Relaxed structures from a DFT study of randomly placed Si atoms on Ir sites in Ir (Fm-3m); 12.0 per 100 lattice sites

They can include metastable forms, forms that only their symmetry keeps from distorting, and reference structures, such as a clean host or a free molecule. Many lattices were held, and may come from another functional. Learned potentials proposed many of the starting structures, and made any amorphous part.

A periodic cell (183 Ir and 25 Si atoms), relaxed in PBEsol with the lattice free:
208
Lattice="3.8231 -9.6235 9.5494 3.7949 -7.6821 -11.4312 13.3044 5.7553 0.0116" pbc="T T T"
Ir 15.075 -2.116 -9.656
Ir 5.669 -7.656 -9.575
Ir 11.392 -5.956 -9.562
Si 7.69 -5.826 -9.482
Ir 17.11 -3.85 -9.5
Ir 9.961 -3.669 -9.529
Ir 12.875 -3.784 -9.444
Ir 5.768 -5.647 -7.855
Si 5.69 -9.607 -7.815
Ir 9.513 -5.728 -7.672
Ir 9.457 -9.601 -7.591
Ir 3.786 -7.664 -7.647
Ir 11.362 -7.702 -7.629
Ir 13.287 -5.757 -7.621
Ir 17.087 -5.802 -7.631
Ir 7.672 -3.814 -7.637
Ir 15.229 -3.845 -7.576
Ir 13.319 -1.912 -7.621
Ir 15.204 0.003 -7.573
Ir 7.427 -7.789 -7.521
Si 11.366 -3.972 -7.455
Si 5.683 -7.682 -5.783
Ir 7.568 -5.734 -5.781
Si 1.933 -3.908 -5.776
Ir 17.44 -3.872 -5.837
Ir 5.706 -3.807 -5.779
Ir 9.496 -11.539 -5.67
Ir 7.554 -9.703 -5.675
Ir 11.39 -9.586 -5.715
Ir 9.459 -7.688 -5.706
Ir 13.307 -7.671 -5.709
Ir 17.129 -7.663 -5.668
Ir 4.003 -5.834 -5.694
Ir 11.398 -5.801 -5.684
Ir 15.225 -5.781 -5.712
Ir 13.319 -3.86 -5.716
Ir 9.527 -3.833 -5.714
Ir 7.618 -1.94 -5.667
Ir 11.419 -1.938 -5.706
Ir 15.229 -1.914 -5.693
Ir 13.313 -0.018 -5.706
Si 5.726 -11.621 -5.589
Ir 7.467 -7.609 -3.925
Ir 3.709 -3.803 -3.927
Ir 7.727 -0.024 -3.887
Ir 7.629 -11.55 -3.767
Ir 11.413 -11.495 -3.776
Ir 9.454 -9.583 -3.77
Ir 13.335 -9.615 -3.797
Ir 3.869 -7.737 -3.821
Ir 11.395 -7.694 -3.775
Ir 15.211 -7.66 -3.788
Si 5.686 -5.808 -3.82
Ir 13.318 -5.763 -3.788
Ir 9.445 -5.742 -3.793
Ir 17.145 -5.745 -3.814
Ir 15.241 -3.869 -3.801
Ir 11.392 -3.822 -3.795
Ir 5.706 -1.884 -3.807
Ir 13.307 -1.941 -3.787
Ir 11.347 -0.082 -3.802
Ir 15.246 -0.013 -3.82
Ir 13.357 1.904 -3.838
Ir 9.57 -13.465 -3.713
Ir 5.768 -9.628 -3.669
Ir 17.156 -9.625 -3.706
Ir 19.024 -7.708 -3.745
Ir 7.343 -3.94 -3.712
Ir 9.348 -2.088 -3.594
Si 15.22 -13.524 -2.031
Ir 3.966 -5.665 -2.036
Si 9.598 -3.955 -1.955
Si 7.5 -1.857 -1.995
Si 9.563 0.045 -1.966
Ir 9.47 -15.411 -1.899
Ir 16.902 -11.601 -1.877
Ir 5.721 -11.526 -1.852
Ir 9.557 -11.541 -1.866
Ir 13.295 -11.484 -1.881
Si 18.949 -9.688 -1.888
Si 7.664 -9.633 -1.86
Ir 11.384 -9.586 -1.891
Ir 15.21 -9.568 -1.877
Ir 9.481 -7.713 -1.891
Ir 13.336 -7.683 -1.879
Ir 17.076 -7.643 -1.879
Ir 7.582 -5.864 -1.887
Si 15.196 -5.772 -1.879
Ir 11.403 -5.746 -1.891
Ir 1.922 -3.876 -1.915
Ir 13.359 -3.896 -1.885
Ir 17.086 -3.878 -1.876
Ir 3.827 -1.955 -1.915
Ir 15.248 -1.953 -1.872
Ir 5.702 0.022 -1.908
Ir 13.342 -0.035 -1.895
Ir 11.414 1.844 -1.911
Ir 13.265 3.81 -1.859
Ir 7.645 -13.451 -1.832
Ir 5.683 -7.743 -1.822
Si 5.627 -3.842 -1.839
Ir 11.172 -1.913 -1.724
Ir 11.388 -13.604 -1.595
Ir 7.783 -3.689 -0.311
Ir 7.836 -0.164 -0.239
Ir 7.517 -15.448 -0.034
Ir 7.606 -11.521 0.018
Ir 11.474 -11.509 0.032
Si 15.266 -11.309 0.029
Ir 17.212 -9.635 -0.025
Ir 7.606 -7.716 0.023
Ir 11.407 -7.675 0.043
Ir 15.203 -7.698 0.043
Ir 19.029 -7.684 0.028
Si 3.844 -7.621 0.029
Ir 5.727 -5.784 0.01
Ir 9.511 -5.776 0.034
Ir 13.338 -5.788 0.028
Ir 17.082 -5.78 0.04
Ir 3.809 -3.862 0.007
Ir 11.479 -3.886 0.048
Ir 1.908 -1.929 -0.012
Ir 5.747 -1.944 -0.041
Ir 13.314 -1.94 0.004
Ir 15.271 -0.073 -0.011
Ir 3.81 -0.003 -0.013
Ir 11.467 0.012 0.049
Ir 5.733 1.947 0.007
Ir 9.503 1.903 0.032
Ir 13.314 1.91 0.021
Si 11.389 3.78 0.014
Si 9.451 -13.345 0.064
Ir 5.671 -9.611 0.064
Ir 9.51 -9.631 0.052
Ir 13.325 -9.606 0.052
Ir 15.221 -3.82 0.062
Si 9.574 -1.959 0.181
Ir 9.534 -11.565 1.893
Ir 7.628 -9.61 1.943
Ir 5.685 -7.694 1.92
Ir 17.148 -7.702 1.947
Ir 3.812 -5.765 1.923
Ir 7.614 -5.757 1.923
Ir 1.91 -3.859 1.926
Ir 5.714 -3.841 1.898
Ir 9.48 -3.819 1.875
Ir 17.096 -3.844 1.948
Ir 3.787 -1.933 1.91
Ir 7.583 -1.928 1.879
Ir 11.426 -1.933 1.915
Ir 15.218 -1.927 1.949
Ir 5.64 0.005 1.904
Ir 9.527 -0.014 1.886
Ir 13.329 0.007 1.922
Ir 11.381 1.989 1.888
Ir 7.588 -13.483 1.956
Ir 5.71 -11.54 1.953
Ir 13.31 -11.5 1.983
Ir 11.437 -9.617 1.978
Ir 15.228 -9.627 1.951
Ir 9.516 -7.692 1.969
Ir 13.318 -7.698 1.964
Ir 11.388 -5.774 1.979
Ir 15.21 -5.797 1.955
Ir 13.315 -3.883 1.977
Ir 7.582 -11.521 3.816
Ir 5.681 -9.621 3.839
Si 13.387 -9.636 3.8
Ir 11.439 -7.707 3.849
Ir 5.723 -5.766 3.826
Ir 7.613 -3.869 3.793
Ir 3.766 -3.833 3.843
Ir 11.362 -3.82 3.796
Ir 9.489 -1.922 3.815
Ir 11.429 -0.033 3.812
Ir 9.524 -9.57 3.878
Ir 3.819 -7.678 3.853
Ir 7.602 -7.669 3.853
Ir 15.213 -7.722 3.865
Ir 17.115 -5.788 3.861
Ir 15.24 -3.857 3.868
Ir 13.321 -1.97 3.901
Ir 15.21 -0.001 3.859
Ir 9.597 -5.847 4.006
Ir 13.231 -5.683 4.029
Si 9.436 -7.775 5.717
Ir 9.486 -3.83 5.737
Si 13.395 -3.773 5.748
Ir 11.396 -1.906 5.711
Ir 5.683 -11.512 5.755
Ir 7.606 -9.613 5.754
Ir 5.708 -7.705 5.757
Ir 13.344 -7.723 5.776
Ir 3.837 -5.764 5.762
Si 11.395 -5.791 5.78
Ir 15.253 -5.847 5.758
Ir 7.604 -5.736 5.764
Si 17.123 -3.838 5.768
Ir 15.232 -1.884 5.757
Ir 11.545 -3.923 7.396
Ir 11.303 -7.629 7.477
Ir 15.24 -3.876 7.491
Ir 5.663 -9.633 7.625
Ir 7.651 -7.683 7.646
Ir 3.794 -7.697 7.673
Ir 9.495 -5.706 7.723
Ir 13.421 -5.842 7.768
Ir 17.07 -3.89 9.531

A periodic cell (183 Ir and 25 Si atoms), relaxed in PBEsol with the lattice free:
208
Lattice="3.8171 -7.6476 -11.4697 -11.4349 3.8394 -7.6514 7.6104 11.4702 -3.8304" pbc="T T T"
Ir -1.92 3.852 -21.036
Ir 0.05 5.724 -21.005
Ir -5.712 -1.933 -19.133
Ir -3.828 0.008 -19.122
Ir -1.932 1.919 -19.135
Ir -3.831 3.85 -19.144
Ir 0.012 3.847 -19.118
Ir -1.895 5.749 -19.13
Ir 1.97 5.745 -19.085
Ir 0.008 7.647 -19.117
Si -0.13 1.914 -17.36
Ir -7.712 -2.083 -17.3
Ir -5.696 -3.825 -17.207
Ir -3.811 -1.907 -17.234
Ir -5.721 -0.008 -17.213
Ir -1.909 0.008 -17.22
Ir -3.815 1.918 -17.2
Ir 3.808 1.928 -17.209
Ir -1.882 3.814 -17.2
Ir 5.681 3.883 -17.227
Ir 0.015 5.733 -17.204
Si 3.832 5.711 -17.245
Ir -3.833 5.771 -17.208
Ir 1.953 7.632 -17.205
Ir -1.915 7.669 -17.225
Ir -0.006 9.581 -17.207
Ir 1.643 3.558 -16.963
Ir 0.25 0.218 -15.607
Ir -3.771 -3.796 -15.314
Ir -0.023 -3.769 -15.27
Ir -5.717 -1.894 -15.316
Ir 1.91 -1.922 -15.289
Ir -1.851 -1.846 -15.264
Ir -7.615 -0.012 -15.332
Ir -3.784 0.003 -15.286
Ir 3.749 0.071 -15.317
Ir -5.731 1.925 -15.288
Ir -1.893 1.936 -15.336
Ir 5.714 1.911 -15.319
Ir -3.81 3.83 -15.303
Ir 7.608 3.846 -15.297
Ir 3.809 3.865 -15.328
Ir -5.724 5.732 -15.302
Ir -1.884 5.746 -15.292
Ir 1.951 5.744 -15.349
Ir 5.691 5.763 -15.287
Ir 0.045 7.646 -15.283
Ir -3.813 7.689 -15.305
Ir 3.804 7.692 -15.269
Ir -1.948 9.572 -15.331
Ir 1.901 9.565 -15.297
Si -0.094 3.97 -15.208
Si 1.975 1.935 -15.14
Ir 0.004 1.954 -13.509
Ir 1.909 3.842 -13.468
Ir -0.024 -5.729 -13.383
Ir -1.949 -3.847 -13.395
Ir 1.881 -3.812 -13.399
Ir -3.795 -1.893 -13.396
Si -0.042 -1.872 -13.395
Si 3.809 -1.888 -13.388
Ir 1.843 -0.122 -13.407
Ir -5.713 0.004 -13.386
Ir -1.815 0.009 -13.356
Ir 5.668 -0.017 -13.379
Ir -7.638 1.928 -13.396
Ir -3.801 1.918 -13.384
Ir 3.794 1.913 -13.387
Ir 7.61 1.936 -13.396
Ir -5.736 3.84 -13.397
Ir -1.92 3.814 -13.368
Ir 7.62 5.738 -13.412
Ir -3.818 5.77 -13.42
Ir 3.758 5.753 -13.401
Ir -5.728 7.676 -13.399
Ir -1.89 7.674 -13.389
Ir 3.787 9.529 -13.375
Ir -3.805 9.571 -13.39
Ir -0.015 9.591 -13.423
Ir -1.932 11.494 -13.396
Si 9.43 3.822 -13.339
Ir 5.686 3.857 -13.333
Ir 0.066 5.807 -13.345
Si 1.937 7.624 -13.311
Ir 5.745 7.607 -13.291
Si 1.967 1.919 -11.558
Ir 0.053 3.794 -11.628
Ir 1.881 -5.681 -11.507
Ir -0.02 -3.785 -11.483
Ir 3.8 -3.823 -11.508
Ir -1.878 -1.902 -11.487
Ir 1.922 -1.908 -11.466
Ir 5.703 -1.926 -11.485
Ir -7.624 0.019 -11.467
Ir -3.784 0.021 -11.484
Ir 3.785 0.027 -11.483
Ir -9.552 1.912 -11.476
Ir -5.695 1.92 -11.459
Ir 5.718 1.927 -11.455
Ir -7.652 3.841 -11.476
Ir 7.654 3.815 -11.502
Ir -3.823 3.866 -11.488
Ir -5.744 5.746 -11.486
Si 5.558 5.682 -11.487
Ir 9.522 5.718 -11.495
Ir -3.804 7.633 -11.478
Ir 3.794 7.636 -11.477
Ir -0.032 7.719 -11.493
Si 7.696 7.742 -11.516
Ir -5.729 9.595 -11.493
Ir -1.925 9.608 -11.473
Ir 1.873 9.567 -11.504
Ir -3.874 11.514 -11.516
Ir 0.014 11.481 -11.483
Ir -1.941 13.377 -11.48
Ir 0.1 0.224 -11.413
Ir 3.736 3.85 -11.442
Ir -1.859 5.716 -11.444
Ir -1.956 1.997 -11.34
Ir 1.804 5.784 -11.2
Ir 7.462 5.866 -9.841
Ir 0.007 -1.888 -9.571
Ir 3.83 -1.924 -9.553
Ir -5.681 0.027 -9.581
Ir -1.921 -0.03 -9.564
Ir 5.694 0.003 -9.56
Si -3.766 1.936 -9.575
Ir 3.779 1.921 -9.567
Ir -5.705 3.835 -9.577
Ir 5.705 3.832 -9.559
Ir -7.657 5.709 -9.566
Ir -3.802 5.742 -9.587
Si -0.056 5.872 -9.641
Ir -5.733 7.633 -9.576
Ir 9.491 7.632 -9.566
Ir -1.924 7.691 -9.568
Ir -3.83 9.592 -9.567
Ir -0.011 9.578 -9.575
Ir 3.752 9.552 -9.562
Ir 1.911 11.493 -9.558
Ir -0.001 13.435 -9.617
Ir 1.886 -3.823 -9.546
Ir 1.964 -0.035 -9.532
Si -0.074 1.756 -9.517
Ir -7.625 1.969 -9.53
Ir 1.64 3.61 -9.528
Ir -9.589 3.781 -9.526
Ir 3.867 5.763 -9.518
Si 2.082 7.661 -9.513
Ir -1.89 11.484 -9.543
Ir -1.387 3.867 -9.376
Ir 5.727 7.789 -9.316
Ir 0.124 7.559 -7.861
Ir -3.758 3.81 -7.753
Si 7.7 7.536 -7.773
Ir 0.01 0.066 -7.685
Ir -5.667 1.895 -7.66
Si -11.358 3.81 -7.725
Ir 3.788 3.809 -7.699
Ir -5.729 5.719 -7.661
Ir -3.844 7.659 -7.677
Si 5.597 9.665 -7.712
Ir 3.82 11.465 -7.655
Ir -1.872 -1.943 -7.613
Ir 1.938 -1.906 -7.645
Ir -3.808 -0.039 -7.644
Si 3.832 -0.035 -7.625
Ir -1.98 1.888 -7.638
Ir 1.993 1.85 -7.599
Si -7.613 3.826 -7.646
Ir 1.886 5.63 -7.634
Ir -1.954 5.795 -7.613
Ir 5.756 5.793 -7.596
Ir 3.798 7.662 -7.579
Ir 1.897 9.579 -7.634
Ir -0.048 11.463 -7.609
Ir -1.93 9.463 -7.541
Si 0.035 3.871 -7.399
Ir 7.35 9.287 -6.024
Si -1.773 7.58 -5.858
Ir 0.023 -1.878 -5.787
Ir -0.019 1.927 -5.773
Ir -5.683 3.831 -5.786
Ir -1.954 3.838 -5.755
Ir -3.833 5.752 -5.761
Ir 1.885 7.642 -5.75
Ir -1.891 0.003 -5.741
Ir 1.898 0.01 -5.704
Si -3.813 1.937 -5.708
Ir 3.816 1.911 -5.713
Ir 1.919 3.78 -5.682
Ir 3.801 5.704 -5.727
Ir -0.019 5.754 -5.722
Ir 3.847 9.553 -5.705
Ir 5.718 11.496 -5.723
Si 5.596 7.585 -5.63
Ir -5.72 1.919 -3.886
Ir -1.94 1.918 -3.857
Ir -0.02 -0.021 -3.819
Si 1.856 1.892 -3.842
Ir -0.009 3.844 -3.828
Ir 3.798 3.811 -3.801
Ir 1.884 5.746 -3.799
Ir 3.809 7.657 -3.834
Ir 5.815 9.761 -3.734
Ir 0.018 1.913 -1.943
Ir 1.894 3.809 -1.914
Ir 3.798 5.725 -1.93

A periodic cell (183 Ir and 25 Si atoms), relaxed in PBEsol with the lattice free:
208
Lattice="0.0232 11.4816 -7.6219 -0.0494 -7.6658 -11.45 -15.2817 -0.0519 -0.0315" pbc="T T T"
Ir -3.813 3.805 -19.067
Ir -1.78 3.761 -17.288
Ir -13.245 3.948 -17.295
Ir -11.533 1.849 -17.244
Ir -7.644 1.853 -17.183
Ir -3.85 1.891 -17.2
Ir -9.588 3.742 -17.226
Ir -5.765 3.806 -17.163
Si -15.3 1.731 -17.094
Ir -15.249 3.748 -15.388
Ir -9.617 5.628 -15.374
Ir -5.754 -1.942 -15.265
Ir -11.481 -0.066 -15.316
Ir -7.683 -0.068 -15.304
Ir -3.846 -0.042 -15.28
Ir -0.034 -0.017 -15.267
Ir -9.597 1.835 -15.327
Ir -13.378 1.863 -15.299
Ir -5.761 1.877 -15.263
Ir -1.94 1.897 -15.279
Ir -11.47 3.735 -15.266
Ir -3.844 3.81 -15.303
Ir -13.405 5.701 -15.304
Ir -1.904 5.694 -15.308
Ir -7.706 3.723 -15.219
Ir -5.943 5.793 -15.215
Ir -13.58 -4.028 -13.463
Si -11.502 -1.858 -13.501
Ir -9.397 7.357 -13.461
Ir -5.755 -3.825 -13.376
Ir -15.267 -1.948 -13.389
Ir -13.376 -0.03 -13.398
Ir -9.564 -0.037 -13.38
Ir -5.762 -0.015 -13.371
Ir -11.456 1.859 -13.384
Si -7.718 1.884 -13.42
Ir -3.829 1.876 -13.379
Ir -0.036 1.92 -13.382
Ir -13.383 3.754 -13.395
Ir -5.707 3.791 -13.384
Ir -1.924 3.823 -13.401
Ir -15.28 5.685 -13.393
Ir -11.521 5.681 -13.43
Ir -3.83 5.722 -13.401
Ir -1.939 -3.811 -13.331
Ir -9.768 -3.741 -13.287
Ir -7.698 -1.974 -13.34
Ir -3.815 -1.912 -13.335
Ir -1.93 -0.023 -13.346
Si -7.57 5.631 -13.348
Ir -9.512 4.004 -13.228
Si -13.428 -5.819 -11.55
Ir -13.189 -2.08 -11.638
Ir -5.833 5.748 -11.552
Si -11.384 -3.803 -11.458
Ir -3.854 -3.839 -11.459
Ir -15.305 -3.683 -11.453
Si -1.93 -1.926 -11.451
Ir -15.267 -0.047 -11.478
Ir -11.455 -0.046 -11.47
Ir -7.626 0 -11.473
Ir -13.381 1.851 -11.463
Ir -9.564 1.902 -11.502
Ir -5.679 1.891 -11.464
Ir -1.917 1.899 -11.454
Ir -15.281 3.767 -11.473
Ir -11.502 3.769 -11.452
Ir -3.833 3.819 -11.481
Ir -13.389 5.675 -11.469
Ir -1.937 5.733 -11.481
Ir -11.407 7.54 -11.502
Ir -15.271 7.595 -11.512
Ir -3.853 7.611 -11.467
Ir -7.719 7.882 -11.524
Ir -5.766 -5.769 -11.44
Ir -9.793 -5.732 -11.379
Si -7.665 -3.855 -11.425
Ir -9.483 -1.904 -11.401
Ir -5.771 -1.918 -11.44
Ir -3.858 -0.025 -11.434
Ir -7.589 3.677 -11.443
Si -2.182 -5.718 -11.337
Si -9.662 5.695 -11.323
Ir -13.16 -4.069 -9.787
Ir -15.266 -5.768 -9.666
Ir -7.726 -5.766 -9.631
Ir -5.766 -3.841 -9.56
Ir -1.931 -3.83 -9.574
Ir -11.439 -1.981 -9.587
Ir -3.841 -1.922 -9.573
Ir -13.36 -0.069 -9.557
Ir -1.913 -0.05 -9.571
Si -7.759 1.912 -9.596
Ir -9.566 3.773 -9.566
Ir -5.719 3.826 -9.568
Ir -7.691 5.698 -9.624
Ir -3.828 5.708 -9.555
Ir -0.035 5.764 -9.589
Ir -13.352 7.617 -9.559
Ir -5.78 7.619 -9.6
Ir -1.959 7.629 -9.569
Ir -11.452 9.55 -9.588
Ir -3.877 -5.762 -9.532
Ir -9.475 -3.809 -9.51
Ir -15.269 -1.955 -9.538
Ir -7.616 -1.854 -9.493
Ir -9.557 -0.016 -9.532
Ir -15.285 1.853 -9.546
Ir -11.488 1.884 -9.541
Ir -3.792 1.902 -9.548
Ir -1.903 3.82 -9.539
Ir -11.496 5.69 -9.547
Ir -9.561 7.595 -9.531
Ir -3.876 9.547 -9.52
Ir -0.027 9.508 -9.548
Ir -7.61 9.571 -9.484
Si -11.41 -5.835 -9.428
Ir -5.901 0.245 -9.381
Ir -13.475 3.869 -9.412
Si -7.667 -3.861 -7.779
Ir -15.303 -3.895 -7.712
Ir -13.372 -1.998 -7.697
Ir -7.603 3.758 -7.712
Ir -5.727 5.71 -7.66
Ir -1.904 5.732 -7.658
Si -13.287 5.771 -7.663
Ir -11.464 7.607 -7.654
Ir -3.85 7.637 -7.657
Ir -0.006 7.599 -7.665
Ir -1.962 9.525 -7.671
Si -5.766 9.552 -7.657
Si -0.079 11.285 -7.661
Ir -11.4 11.378 -7.735
Ir -11.446 -3.856 -7.648
Ir -3.871 -3.836 -7.645
Ir -5.759 -1.907 -7.64
Ir -1.926 -1.904 -7.641
Ir -11.401 -0.07 -7.629
Ir -15.293 -0.036 -7.643
Ir -3.847 0 -7.646
Ir -13.385 1.867 -7.629
Ir -9.528 1.869 -7.649
Ir -1.92 1.909 -7.635
Si -0.078 3.735 -7.635
Ir -11.475 3.788 -7.634
Ir -3.83 3.794 -7.637
Ir -9.562 5.716 -7.624
Ir -7.642 7.606 -7.647
Ir -9.526 9.502 -7.635
Ir -13.543 9.624 -7.558
Ir -9.508 -2.008 -7.528
Ir -7.733 -0.09 -7.497
Si -5.661 1.943 -7.53
Ir -15.182 5.558 -5.943
Ir -13.362 -3.861 -5.767
Ir -1.958 -3.85 -5.778
Ir -5.798 -3.772 -5.765
Si -7.606 -1.918 -5.762
Ir -13.326 -0.13 -5.827
Ir -7.589 1.896 -5.802
Ir -9.557 3.791 -5.76
Ir -5.708 7.653 -5.756
Ir -11.387 -1.98 -5.692
Ir -3.839 -1.918 -5.741
Ir -0.023 -1.937 -5.745
Ir -5.717 -0.031 -5.701
Ir -1.922 -0.004 -5.724
Ir -11.391 1.805 -5.735
Ir -3.819 1.915 -5.711
Ir -13.319 3.706 -5.708
Ir -5.727 3.818 -5.71
Ir -1.871 3.754 -5.729
Ir -11.47 5.68 -5.727
Ir -7.64 5.717 -5.746
Ir -3.816 5.723 -5.747
Ir -13.357 7.599 -5.747
Ir -1.864 7.635 -5.732
Si -9.548 7.688 -5.741
Ir -15.153 1.722 -5.496
Ir -9.311 -0.128 -5.208
Ir -13.431 -1.951 -3.868
Si -13.297 1.901 -3.858
Ir -5.759 -1.883 -3.806
Ir -1.934 -1.93 -3.84
Si -0.088 -0.083 -3.772
Ir -11.652 -0.028 -3.838
Ir -3.838 -0.005 -3.825
Ir -5.775 1.901 -3.807
Si -9.607 2.071 -3.774
Ir -11.474 3.725 -3.817
Ir -7.707 3.766 -3.793
Ir -3.787 3.825 -3.805
Ir -0.024 3.853 -3.846
Ir -13.358 5.676 -3.846
Ir -9.53 5.709 -3.849
Ir -1.893 5.728 -3.847
Si -9.727 -2.066 -3.726
Si -7.403 0.042 -3.702
Ir -1.838 1.881 -3.725
Ir -9.472 0.097 -2.287
Ir -13.564 0.02 -2.092
Ir -1.96 -0.067 -1.964
Ir -5.727 0.019 -1.881
Ir -3.789 1.907 -1.91
Ir -11.573 1.881 -1.814
Ir -7.66 2.018 -1.78
Ir -0.19 1.819 -1.331
Ir -7.662 -0.025 -0.041
